Relaxed structures from a DFT study of Gd in place of Al at the 180° domain wall on (21-30) in wurtzite AlN

They can include metastable forms and reference structures, such as a clean host or a free molecule. Learned potentials proposed many of the starting structures, and made any amorphous part.

The defect with the wall at one place (Al107GdN108), relaxed in r2SCAN+rVV10:
216
Lattice="9.9454 0 0 0 8.2116 0 -0.0002 2.931 27.5021" pbc="T T T"
N 2.641 0.239 0.389
N 7.611 0.242 0.395
Al 4.554 0.251 0.394
Al 9.524 0.252 0.408
N 0.155 1.982 0.73
Al 2.069 1.968 0.729
N 5.124 1.983 0.725
Al 7.038 1.971 0.731
N 2.636 5.527 1.407
Al 4.556 5.529 1.415
N 7.608 5.529 1.41
Al 9.527 5.53 1.421
N 0.167 7.277 1.728
Al 2.052 7.271 1.713
N 5.138 7.277 1.721
Al 7.023 7.272 1.715
N 2.65 2.59 2.398
Al 4.539 2.588 2.393
N 7.622 2.591 2.399
Al 9.512 2.589 2.395
N 0.165 4.34 2.737
Al 2.055 4.345 2.728
N 5.137 4.34 2.734
Al 7.027 4.346 2.729
N 2.646 7.867 3.407
Al 4.541 7.869 3.412
N 7.618 7.868 3.409
Al 9.513 7.869 3.415
N 0.159 1.414 3.748
Al 2.056 1.412 3.748
N 5.132 1.414 3.747
Al 7.029 1.412 3.748
N 2.646 4.931 4.421
Al 4.542 4.93 4.425
N 7.619 4.931 4.422
Al 9.514 4.93 4.425
N 0.16 6.688 4.756
Al 2.058 6.69 4.755
N 5.132 6.689 4.756
Al 7.029 6.69 4.756
N 2.646 2 5.438
Al 4.544 1.999 5.438
N 7.619 2.001 5.438
Al 9.516 1.999 5.438
N 0.16 3.757 5.771
Al 2.055 3.759 5.768
N 5.133 3.758 5.772
Al 7.028 3.759 5.769
N 2.646 7.275 6.446
Al 4.542 7.277 6.445
N 7.618 7.276 6.446
Al 9.515 7.277 6.443
N 0.159 0.821 6.785
Al 2.055 0.82 6.782
N 5.132 0.822 6.787
Al 7.027 0.821 6.782
N 2.651 4.349 7.458
Al 4.541 4.343 7.466
N 7.623 4.349 7.459
Al 9.514 4.343 7.463
N 0.164 6.099 7.788
Al 2.053 6.101 7.799
N 5.136 6.099 7.794
Al 7.024 6.102 7.798
N 2.654 1.41 8.473
Al 4.538 1.416 8.482
N 7.625 1.412 8.473
Al 9.511 1.417 8.479
N 0.152 3.159 8.779
Al 2.071 3.158 8.776
N 5.121 3.161 8.787
Al 7.04 3.159 8.778
N 2.64 6.706 9.465
Al 4.554 6.719 9.463
N 7.609 6.711 9.461
Al 9.523 6.722 9.45
N 0.155 8.447 9.801
Al 2.069 8.435 9.8
N 5.124 8.448 9.808
Al 7.037 8.439 9.8
Al 0.252 3.769 10.55
N 2.167 3.758 10.555
Al 5.225 3.77 10.562
N 7.138 3.76 10.554
Al 2.743 5.487 10.891
N 4.654 5.5 10.89
Al 7.712 5.49 10.886
N 9.627 5.5 10.864
Al 0.249 9.048 11.577
N 2.17 9.045 11.577
Al 5.223 9.049 11.586
N 7.142 9.048 11.576
Al 2.754 2.579 11.881
N 4.64 2.586 11.892
Al 7.726 2.58 11.878
N 9.61 2.583 11.873
Al 0.273 6.11 12.518
N 2.161 6.11 12.559
Al 5.238 6.107 12.556
N 7.125 6.11 12.552
N 9.614 7.849 12.888
Al 2.754 7.864 12.899
N 4.643 7.859 12.907
Al 7.722 7.861 12.893
Al 0.26 3.172 13.562
N 2.158 3.173 13.578
Al 5.238 3.177 13.586
N 7.136 3.176 13.579
N 9.622 4.943 13.846
Al 2.748 4.931 13.914
N 4.641 4.935 13.913
Al 7.726 4.938 13.902
Al 0.268 8.427 14.578
N 2.161 8.443 14.599
Al 5.236 8.447 14.599
N 7.131 8.445 14.589
Al 2.748 1.995 14.928
N 4.643 1.995 14.931
Al 7.723 1.989 14.923
N 9.621 1.957 14.882
Al 0.259 5.521 15.527
N 2.166 5.514 15.618
Al 5.24 5.536 15.594
N 7.117 5.545 15.58
Al 2.743 7.28 15.963
N 4.638 7.284 15.96
Al 7.723 7.285 15.951
N 9.63 7.279 15.964
Al 0.262 2.57 16.549
N 2.168 2.597 16.628
Al 5.239 2.566 16.625
N 7.116 2.556 16.618
N 9.513 4.269 16.68
Al 7.664 4.328 16.899
Al 2.835 4.342 16.951
N 4.723 4.344 16.953
Al 5.242 7.885 17.643
N 7.124 7.887 17.631
Al 0.258 7.946 17.653
N 2.163 7.866 17.667
Al 2.74 9.637 18
N 4.633 9.634 17.999
Al 7.729 9.638 17.991
N 9.634 9.709 17.987
Gd 0.205 4.921 18.666
N 2.436 4.929 18.676
Al 5.255 4.931 18.677
N 7.219 4.927 18.675
Al 2.832 6.717 19.023
N 4.723 6.718 19.024
Al 7.67 6.762 19.035
N 9.525 6.978 19.076
N 2.162 10.214 19.707
Al 5.243 10.181 19.7
N 7.124 10.166 19.698
Al 0.253 10.156 19.755
Al 2.833 3.742 20.059
N 4.724 3.742 20.058
Al 7.668 3.71 20.099
N 9.517 3.58 20.27
N 2.17 7.269 20.712
Al 5.24 7.282 20.745
Al 0.264 7.312 20.765
N 7.119 7.278 20.757
Al 2.747 9.036 21.07
N 4.639 9.037 21.07
Al 7.731 9.03 21.081
N 9.624 9.027 21.136
N 2.168 4.331 21.735
Al 0.26 4.3 21.82
Al 5.241 4.343 21.766
N 7.118 4.345 21.779
Al 2.745 6.096 22.078
N 4.639 6.1 22.083
Al 7.726 6.096 22.089
N 9.63 6.084 22.083
Al 0.264 9.627 22.804
N 2.163 9.62 22.768
Al 5.234 9.623 22.765
N 7.133 9.625 22.769
Al 2.753 3.166 23.105
N 4.643 3.168 23.108
Al 7.728 3.168 23.119
N 9.622 3.16 23.178
Al 0.263 6.683 23.784
N 2.16 6.682 23.773
Al 5.238 6.687 23.774
N 7.137 6.685 23.781
Al 2.754 8.439 24.113
N 4.65 8.444 24.116
Al 7.724 8.443 24.117
N 9.62 8.436 24.136
Al 0.272 3.755 24.84
N 2.161 3.76 24.797
Al 5.238 3.753 24.803
N 7.126 3.759 24.806
Al 2.756 5.513 25.134
N 4.645 5.511 25.128
Al 7.726 5.512 25.14
N 9.617 5.512 25.141
Al 0.269 9.036 25.827
N 2.156 9.031 25.806
Al 5.243 9.038 25.814
N 7.128 9.034 25.81
Al 2.741 10.779 26.115
N 4.658 10.782 26.122
Al 7.712 10.781 26.122
N 9.633 10.778 26.146
Al 0.254 6.133 26.807
N 2.169 6.117 26.802
Al 5.226 6.131 26.798
N 7.14 6.119 26.805
Al 2.741 7.847 27.135
Al 7.713 7.849 27.138
N 4.654 7.859 27.139
N 9.627 7.858 27.15

The defect with the wall at one place (Al107GdN108), relaxed in r2SCAN+rVV10:
216
Lattice="9.9454 0 0 0 8.2116 0 -0.0002 2.931 27.5021" pbc="T T T"
N 2.647 0.242 0.36
N 7.617 0.239 0.36
Al 4.559 0.252 0.368
Al 9.532 0.251 0.356
N 0.158 1.982 0.67
Al 2.073 1.972 0.692
N 5.131 1.982 0.696
Al 7.042 1.968 0.697
N 2.643 5.529 1.382
Al 4.561 5.531 1.392
N 7.615 5.527 1.383
Al 9.535 5.529 1.383
N 0.174 7.276 1.679
Al 2.059 7.274 1.684
N 5.144 7.279 1.698
Al 7.031 7.272 1.687
Al 9.512 2.592 2.324
N 2.66 2.592 2.358
Al 4.547 2.589 2.362
N 7.624 2.592 2.365
N 0.171 4.331 2.694
Al 2.063 4.343 2.699
N 5.142 4.34 2.713
Al 7.031 4.345 2.705
N 2.649 7.869 3.385
Al 4.546 7.87 3.392
N 7.627 7.866 3.384
Al 9.525 7.865 3.368
N 0.163 1.424 3.652
Al 2.059 1.419 3.707
N 5.143 1.417 3.719
Al 7.037 1.413 3.72
N 2.654 4.926 4.395
Al 4.549 4.929 4.405
N 7.623 4.924 4.404
Al 9.517 4.909 4.383
N 0.164 6.65 4.688
Al 2.062 6.683 4.729
N 5.142 6.688 4.736
Al 7.037 6.689 4.734
Al 9.525 2.003 5.332
N 2.668 2.027 5.385
Al 4.545 2.017 5.399
N 7.619 1.996 5.424
N 0.155 3.76 5.769
Al 2.062 3.767 5.757
N 5.147 3.766 5.766
Al 7.042 3.762 5.768
N 2.669 7.249 6.424
Al 4.546 7.259 6.431
N 7.617 7.29 6.434
Al 9.524 7.264 6.355
N 0.272 0.751 6.486
Al 2.121 0.81 6.705
N 5.062 0.825 6.759
Al 6.95 0.824 6.757
N 2.661 4.369 7.437
Al 4.543 4.366 7.449
N 7.622 4.347 7.473
Al 9.527 4.428 7.459
Al 2.056 6.12 7.797
N 5.152 6.115 7.805
Al 7.045 6.119 7.806
N 0.151 6.191 7.793
N 2.566 1.409 8.481
Al 4.531 1.412 8.483
N 7.348 1.411 8.482
Gd 9.58 1.403 8.472
Al 2.116 3.244 8.841
N 5.062 3.2 8.83
Al 6.952 3.199 8.829
N 0.26 3.46 8.882
N 2.661 6.647 9.504
Al 4.542 6.663 9.506
N 7.622 6.696 9.513
Al 9.532 6.638 9.562
Al 2.117 8.404 9.905
N 5.061 8.435 9.865
Al 6.952 8.435 9.865
N 0.268 8.274 10.075
N 7.615 3.751 10.518
N 2.666 3.759 10.563
Al 4.545 3.764 10.551
Al 9.521 3.794 10.571
N 0.16 5.509 10.942
Al 2.054 5.511 10.887
N 5.146 5.519 10.877
Al 7.038 5.518 10.876
N 7.617 9.024 11.541
N 2.667 9.038 11.586
Al 4.544 9.036 11.572
Al 9.525 8.993 11.626
N 0.155 2.565 11.89
Al 2.059 2.578 11.895
N 5.146 2.581 11.889
Al 7.04 2.578 11.884
N 2.652 6.107 12.575
Al 4.55 6.104 12.571
N 7.622 6.101 12.574
Al 9.521 6.108 12.61
Al 2.057 7.862 12.925
N 5.141 7.861 12.914
Al 7.032 7.859 12.911
N 0.163 7.853 12.984
N 2.648 3.166 13.587
Al 4.547 3.168 13.581
N 7.625 3.164 13.579
Al 9.522 3.165 13.59
N 0.164 4.918 13.942
Al 2.06 4.924 13.923
N 5.135 4.925 13.922
Al 7.03 4.921 13.919
Al 4.547 8.447 14.609
Al 9.513 8.448 14.646
N 2.659 8.453 14.612
N 7.623 8.453 14.604
N 0.168 1.993 14.947
Al 2.058 1.993 14.946
N 5.14 1.993 14.934
Al 7.029 1.995 14.94
N 2.657 5.515 15.616
Al 4.542 5.52 15.62
N 7.629 5.513 15.612
Al 9.515 5.518 15.633
Al 2.072 7.263 15.928
N 5.127 7.263 15.928
Al 7.043 7.26 15.921
N 0.152 7.259 15.952
N 2.645 2.601 16.611
Al 4.558 2.612 16.604
N 7.615 2.599 16.608
Al 9.53 2.614 16.613
Al 2.072 4.33 16.944
N 5.13 4.341 16.945
Al 7.043 4.329 16.941
N 0.158 4.34 16.956
Al 0.261 7.876 17.716
N 2.174 7.867 17.703
Al 5.23 7.875 17.702
N 7.144 7.863 17.697
Al 2.747 9.596 18.039
N 4.661 9.607 18.033
Al 7.716 9.593 18.037
N 9.63 9.606 18.038
Al 0.258 4.943 18.729
N 2.177 4.941 18.718
Al 5.229 4.942 18.723
N 7.148 4.939 18.715
Al 2.762 6.685 19.023
N 4.646 6.69 19.029
Al 7.732 6.684 19.021
N 9.617 6.689 19.036
Al 0.272 10.213 19.703
N 2.162 10.215 19.707
Al 5.245 10.212 19.701
N 7.134 10.214 19.706
Al 2.758 3.758 20.037
N 4.648 3.752 20.042
Al 7.73 3.758 20.036
N 9.62 3.752 20.045
Al 0.271 7.281 20.723
N 2.167 7.28 20.717
Al 5.244 7.281 20.72
N 7.139 7.28 20.715
Al 2.756 9.037 21.056
N 4.652 9.038 21.055
Al 7.728 9.036 21.056
N 9.625 9.038 21.056
Al 0.27 4.343 21.733
N 2.166 4.344 21.73
Al 5.243 4.342 21.733
N 7.138 4.343 21.729
Al 2.755 6.103 22.064
N 4.653 6.101 22.064
Al 7.727 6.102 22.063
N 9.624 6.101 22.064
Al 0.268 9.623 22.746
N 2.166 9.625 22.746
Al 5.241 9.623 22.746
N 7.138 9.624 22.746
Al 2.756 3.172 23.077
N 4.652 3.17 23.08
Al 7.729 3.171 23.076
N 9.624 3.17 23.079
Al 0.27 6.69 23.751
N 2.166 6.689 23.754
Al 5.242 6.69 23.753
N 7.138 6.688 23.754
Al 2.757 8.445 24.09
N 4.653 8.446 24.095
Al 7.73 8.444 24.09
N 9.626 8.445 24.093
Al 0.271 3.756 24.771
N 2.162 3.762 24.767
Al 5.244 3.756 24.774
N 7.133 3.761 24.766
Al 2.76 5.514 25.106
N 4.649 5.511 25.103
Al 7.731 5.514 25.107
N 9.62 5.511 25.096
Al 0.273 9.041 25.787
N 2.159 9.036 25.782
Al 5.246 9.04 25.791
N 7.131 9.034 25.781
Al 2.744 10.784 26.086
N 4.663 10.785 26.095
Al 7.714 10.782 26.084
N 9.632 10.783 26.087
Al 0.262 6.135 26.758
N 2.176 6.123 26.77
Al 5.231 6.132 26.771
N 7.145 6.118 26.773
Al 7.716 7.848 27.108
Al 2.747 7.851 27.108
N 4.66 7.861 27.116
N 9.629 7.86 27.109

The defect with the wall at one place (Al107GdN108), relaxed in r2SCAN+rVV10:
216
Lattice="9.9454 0 0 0 8.2116 0 -0.0002 2.931 27.5021" pbc="T T T"
N 2.643 0.241 0.373
N 7.615 0.241 0.374
Al 4.557 0.252 0.379
Al 9.529 0.252 0.379
N 0.156 1.981 0.71
Al 2.07 1.97 0.714
N 5.128 1.982 0.711
Al 7.042 1.97 0.715
N 2.64 5.528 1.391
Al 4.559 5.53 1.399
N 7.612 5.528 1.392
Al 9.531 5.53 1.397
N 0.17 7.277 1.703
Al 2.056 7.272 1.696
N 5.143 7.277 1.705
Al 7.028 7.272 1.697
N 2.654 2.59 2.382
Al 4.543 2.587 2.377
N 7.626 2.59 2.383
Al 9.516 2.588 2.375
N 0.169 4.34 2.711
Al 2.059 4.345 2.71
N 5.141 4.34 2.717
Al 7.03 4.346 2.71
N 2.65 7.866 3.391
Al 4.545 7.867 3.397
N 7.622 7.866 3.392
Al 9.518 7.868 3.394
N 0.164 1.411 3.726
Al 2.061 1.411 3.731
N 5.137 1.412 3.731
Al 7.033 1.411 3.732
N 2.652 4.931 4.402
Al 4.547 4.93 4.407
N 7.623 4.932 4.403
Al 9.519 4.931 4.397
N 0.164 6.688 4.737
Al 2.063 6.689 4.74
N 5.137 6.688 4.743
Al 7.035 6.69 4.741
N 2.651 1.998 5.422
Al 4.55 1.996 5.423
N 7.624 1.998 5.423
Al 9.522 1.996 5.416
N 0.166 3.756 5.732
Al 2.061 3.758 5.747
Al 7.032 3.757 5.748
N 5.139 3.756 5.752
N 2.651 7.274 6.433
Al 4.549 7.275 6.434
N 7.623 7.274 6.435
Al 9.52 7.276 6.427
N 0.161 0.82 6.765
Al 2.057 0.819 6.765
N 5.141 0.82 6.773
Al 7.037 0.821 6.772
Al 4.548 4.343 7.443
N 7.627 4.347 7.437
Al 9.518 4.341 7.416
N 2.663 4.35 7.435
N 0.168 6.087 7.769
Al 2.057 6.096 7.784
N 5.142 6.096 7.787
Al 7.031 6.099 7.788
N 2.664 1.406 8.456
Al 4.545 1.412 8.466
N 7.629 1.413 8.473
Al 9.52 1.417 8.466
N 0.182 3.166 8.707
Al 2.093 3.158 8.753
N 5.115 3.16 8.769
Al 7.037 3.166 8.76
Al 9.532 6.699 9.438
N 2.639 6.691 9.458
Al 4.548 6.707 9.457
N 7.62 6.704 9.455
N 0.185 8.409 9.747
Al 2.089 8.428 9.78
N 5.116 8.438 9.795
Al 7.033 8.428 9.793
Al 0.24 3.778 10.463
Al 5.223 3.789 10.54
N 7.111 3.796 10.526
N 2.166 3.752 10.55
Al 2.725 5.49 10.904
N 4.637 5.507 10.904
Al 7.712 5.503 10.899
N 9.636 5.506 10.905
Al 0.239 9.031 11.496
N 9.495 2.505 11.576
Al 5.217 9.028 11.58
N 7.111 9.019 11.574
N 2.173 9.056 11.566
Al 7.662 2.564 11.807
Al 2.829 2.576 11.859
N 4.706 2.584 11.873
N 2.154 6.11 12.587
Al 5.24 6.127 12.561
N 7.116 6.136 12.555
Al 0.257 6.19 12.571
Al 2.735 7.88 12.915
N 4.622 7.869 12.923
Al 7.725 7.882 12.914
N 9.623 7.947 12.91
Gd 0.197 3.164 13.571
N 2.427 3.172 13.592
Al 5.25 3.175 13.599
N 7.215 3.171 13.592
Al 2.827 4.957 13.944
N 4.718 4.961 13.945
Al 7.665 5.004 13.957
N 9.521 5.219 13.995
Al 5.238 8.423 14.624
N 7.12 8.408 14.621
N 2.158 8.455 14.626
Al 0.25 8.4 14.677
Al 2.825 1.985 14.975
N 4.718 1.984 14.977
Al 7.664 1.955 15.017
N 9.517 1.828 15.182
N 2.166 5.511 15.631
Al 5.236 5.524 15.665
N 7.114 5.52 15.678
Al 0.26 5.554 15.684
Al 2.742 7.279 15.989
N 4.635 7.278 15.991
Al 7.727 7.272 16.003
N 9.62 7.27 16.055
Al 0.258 2.544 16.737
N 2.165 2.573 16.655
Al 5.237 2.585 16.685
N 7.115 2.587 16.699
Al 2.742 4.339 16.998
N 4.636 4.342 17.003
Al 7.723 4.339 17.009
N 9.627 4.327 17.003
Al 0.262 7.869 17.721
N 2.16 7.862 17.686
Al 5.232 7.865 17.683
N 7.129 7.867 17.689
Al 2.749 9.619 18.027
N 4.641 9.62 18.028
Al 7.723 9.621 18.041
N 9.619 9.613 18.096
Al 0.26 4.926 18.704
N 2.157 4.927 18.692
Al 5.235 4.929 18.695
N 7.134 4.929 18.701
Al 2.75 6.686 19.036
N 4.646 6.687 19.035
Al 7.72 6.689 19.04
N 9.617 6.68 19.053
N 2.163 10.21 19.72
Al 5.233 10.208 19.719
N 7.128 10.209 19.727
Al 0.267 10.21 19.755
Al 2.751 3.758 20.049
N 4.646 3.757 20.049
Al 7.721 3.756 20.055
N 9.619 3.758 20.061
Al 0.263 7.273 20.739
N 2.161 7.275 20.728
Al 5.236 7.275 20.727
N 7.132 7.276 20.731
Al 2.752 9.033 21.069
N 4.647 9.032 21.069
Al 7.722 9.034 21.074
N 9.619 9.029 21.089
Al 0.264 4.345 21.748
N 2.161 4.345 21.74
Al 5.236 4.343 21.741
N 7.133 4.345 21.744
Al 2.751 6.102 22.079
N 4.647 6.101 22.078
Al 7.722 6.102 22.081
N 9.619 6.1 22.087
Al 0.264 9.62 22.772
N 2.162 9.623 22.76
Al 5.236 9.621 22.76
N 7.133 9.623 22.763
Al 2.752 3.17 23.089
N 4.647 3.17 23.091
Al 7.724 3.17 23.091
N 9.621 3.17 23.096
Al 0.265 6.689 23.773
N 2.162 6.687 23.77
Al 5.238 6.689 23.767
N 7.134 6.687 23.771
Al 2.754 8.444 24.105
N 4.649 8.445 24.109
Al 7.726 8.444 24.107
N 9.621 8.444 24.116
Al 0.267 3.755 24.788
N 2.158 3.761 24.779
Al 5.24 3.755 24.785
N 7.13 3.761 24.781
Al 2.756 5.512 25.122
N 4.645 5.51 25.117
Al 7.728 5.512 25.123
N 9.617 5.509 25.12
Al 0.271 9.04 25.807
N 2.156 9.035 25.796
Al 5.243 9.04 25.803
N 7.128 9.035 25.797
Al 2.74 10.783 26.099
N 4.659 10.784 26.106
Al 7.712 10.783 26.099
N 9.632 10.784 26.108
Al 0.256 6.13 26.786
N 2.17 6.118 26.788
Al 5.229 6.13 26.785
N 7.142 6.118 26.789
Al 2.743 7.848 27.12
Al 7.714 7.848 27.121
N 4.656 7.859 27.125
N 9.628 7.859 27.126

The defect with the wall at one place (Al107GdN108), relaxed in r2SCAN+rVV10:
216
Lattice="9.9454 0 0 0 8.2116 0 -0.0002 2.931 27.5021" pbc="T T T"
N 2.641 0.241 0.373
N 7.613 0.242 0.373
Al 4.554 0.253 0.378
Al 9.527 0.253 0.379
N 0.154 1.982 0.71
Al 2.068 1.97 0.714
N 5.126 1.983 0.71
Al 7.04 1.97 0.713
N 2.637 5.528 1.392
Al 4.556 5.531 1.399
N 7.609 5.529 1.391
Al 9.528 5.531 1.398
N 0.167 7.278 1.704
Al 2.053 7.272 1.696
N 5.14 7.278 1.705
Al 7.025 7.273 1.695
N 2.651 2.591 2.381
Al 4.54 2.589 2.376
N 7.623 2.591 2.381
Al 9.513 2.589 2.374
N 0.166 4.341 2.713
Al 2.055 4.346 2.712
N 5.137 4.341 2.717
Al 7.027 4.347 2.709
N 2.646 7.867 3.392
Al 4.541 7.869 3.396
N 7.619 7.868 3.39
Al 9.514 7.868 3.394
N 0.16 1.412 3.725
Al 2.057 1.411 3.73
N 5.133 1.414 3.728
Al 7.029 1.412 3.729
N 2.647 4.932 4.406
Al 4.541 4.933 4.406
N 7.619 4.934 4.401
Al 9.515 4.933 4.399
N 0.16 6.69 4.74
Al 2.058 6.691 4.742
N 5.132 6.691 4.743
Al 7.03 6.692 4.739
N 2.647 1.998 5.419
Al 4.543 1.998 5.418
N 7.619 2.001 5.418
Al 9.516 1.997 5.413
N 0.162 3.755 5.735
Al 7.027 3.759 5.745
Al 2.058 3.757 5.753
N 5.131 3.757 5.751
N 2.645 7.277 6.438
Al 4.544 7.278 6.436
N 7.619 7.28 6.432
Al 9.517 7.278 6.433
N 0.158 0.825 6.764
Al 2.053 0.826 6.766
N 5.135 0.826 6.769
Al 7.032 0.827 6.768
N 2.646 4.341 7.445
Al 4.538 4.348 7.436
N 7.618 4.347 7.43
Al 9.516 4.344 7.412
N 0.157 6.091 7.776
Al 2.053 6.095 7.782
N 5.132 6.102 7.787
Al 7.028 6.101 7.777
N 2.651 1.415 8.456
Al 4.538 1.413 8.459
N 7.625 1.42 8.464
Al 9.521 1.409 8.465
N 0.168 3.177 8.75
Al 2.059 3.17 8.807
N 5.129 3.169 8.779
Al 7.011 3.176 8.774
N 2.65 6.67 9.482
Al 4.531 6.694 9.481
N 7.628 6.697 9.467
Al 9.517 6.679 9.473
N 0.184 8.402 9.746
Al 2.094 8.427 9.773
N 5.109 8.441 9.785
Al 7.033 8.438 9.778
N 7.547 3.814 10.437
Al 9.463 3.801 10.38
N 2.669 3.76 10.481
Al 4.592 3.799 10.458
N 0.146 5.505 10.833
Al 2.072 5.485 10.824
N 5.111 5.539 10.823
Al 7.021 5.538 10.805
Al 0.255 9.024 11.497
N 9.515 2.475 11.624
N 2.183 9.043 11.562
Al 5.227 9.027 11.571
N 7.115 9.008 11.563
Al 7.643 2.548 11.833
Al 2.848 2.539 11.898
N 4.754 2.579 11.885
N 2.172 6.106 12.607
Al 5.229 6.14 12.6
N 7.131 6.142 12.579
Al 0.245 6.195 12.603
Al 2.742 7.865 12.913
N 4.624 7.877 12.924
Al 7.735 7.876 12.908
N 9.629 7.945 12.911
Gd 0.209 3.169 13.573
N 2.435 3.164 13.595
Al 5.265 3.175 13.597
N 7.217 3.175 13.596
Al 2.833 4.952 13.938
N 4.717 4.955 13.948
Al 7.671 5.006 13.952
N 9.52 5.216 14.001
Al 5.246 8.428 14.625
N 7.127 8.411 14.618
N 2.163 8.452 14.624
Al 0.256 8.401 14.679
Al 2.831 1.979 14.982
N 4.723 1.987 14.979
Al 7.672 1.954 15.019
N 9.523 1.827 15.183
N 2.17 5.505 15.631
Al 5.241 5.522 15.668
N 7.118 5.518 15.677
Al 0.265 5.552 15.688
Al 2.746 7.274 15.987
N 4.639 7.278 15.989
Al 7.731 7.271 15.999
N 9.625 7.268 16.054
Al 0.261 2.543 16.738
N 2.169 2.571 16.657
Al 5.242 2.584 16.686
N 7.12 2.587 16.699
Al 2.746 4.337 16.999
N 4.639 4.341 17.005
Al 7.726 4.339 17.009
N 9.63 4.325 17.005
Al 0.265 7.868 17.721
N 2.163 7.859 17.685
Al 5.236 7.864 17.683
N 7.133 7.866 17.687
Al 2.752 9.617 18.028
N 4.644 9.619 18.028
Al 7.727 9.62 18.041
N 9.622 9.611 18.096
Al 0.263 4.925 18.705
N 2.16 4.926 18.693
Al 5.238 4.928 18.697
N 7.137 4.929 18.701
Al 2.752 6.685 19.036
N 4.649 6.686 19.034
Al 7.723 6.688 19.039
N 9.62 6.679 19.053
N 2.166 10.209 19.721
Al 5.236 10.207 19.719
N 7.13 10.208 19.727
Al 0.269 10.208 19.755
Al 2.753 3.757 20.05
N 4.649 3.756 20.049
Al 7.723 3.755 20.055
N 9.621 3.756 20.061
Al 0.264 7.272 20.739
N 2.162 7.274 20.727
Al 5.238 7.275 20.727
N 7.134 7.276 20.73
Al 2.753 9.032 21.07
N 4.648 9.032 21.069
Al 7.723 9.033 21.074
N 9.62 9.028 21.09
Al 0.265 4.345 21.748
N 2.162 4.344 21.74
Al 5.238 4.342 21.741
N 7.134 4.344 21.744
Al 2.752 6.101 22.079
N 4.648 6.1 22.077
Al 7.724 6.101 22.081
N 9.62 6.099 22.087
Al 0.265 9.62 22.772
N 2.163 9.622 22.76
Al 5.236 9.621 22.76
N 7.133 9.622 22.763
Al 2.753 3.17 23.089
N 4.648 3.169 23.091
Al 7.725 3.17 23.091
N 9.621 3.169 23.096
Al 0.265 6.689 23.773
N 2.162 6.687 23.769
Al 5.238 6.689 23.767
N 7.134 6.687 23.77
Al 2.754 8.443 24.105
N 4.649 8.444 24.109
Al 7.725 8.443 24.106
N 9.621 8.443 24.116
Al 0.267 3.755 24.788
N 2.157 3.76 24.779
Al 5.239 3.755 24.785
N 7.129 3.761 24.78
Al 2.755 5.512 25.122
N 4.644 5.51 25.116
Al 7.727 5.512 25.123
N 9.616 5.509 25.12
Al 0.27 9.04 25.807
N 2.155 9.035 25.796
Al 5.242 9.04 25.803
N 7.127 9.035 25.796
Al 2.739 10.783 26.099
N 4.658 10.785 26.106
Al 7.711 10.783 26.099
N 9.631 10.784 26.108
Al 0.255 6.131 26.786
N 2.169 6.118 26.788
Al 5.227 6.131 26.784
N 7.141 6.119 26.788
Al 2.741 7.848 27.121
Al 7.713 7.848 27.12
N 4.654 7.859 27.125
N 9.626 7.859 27.126
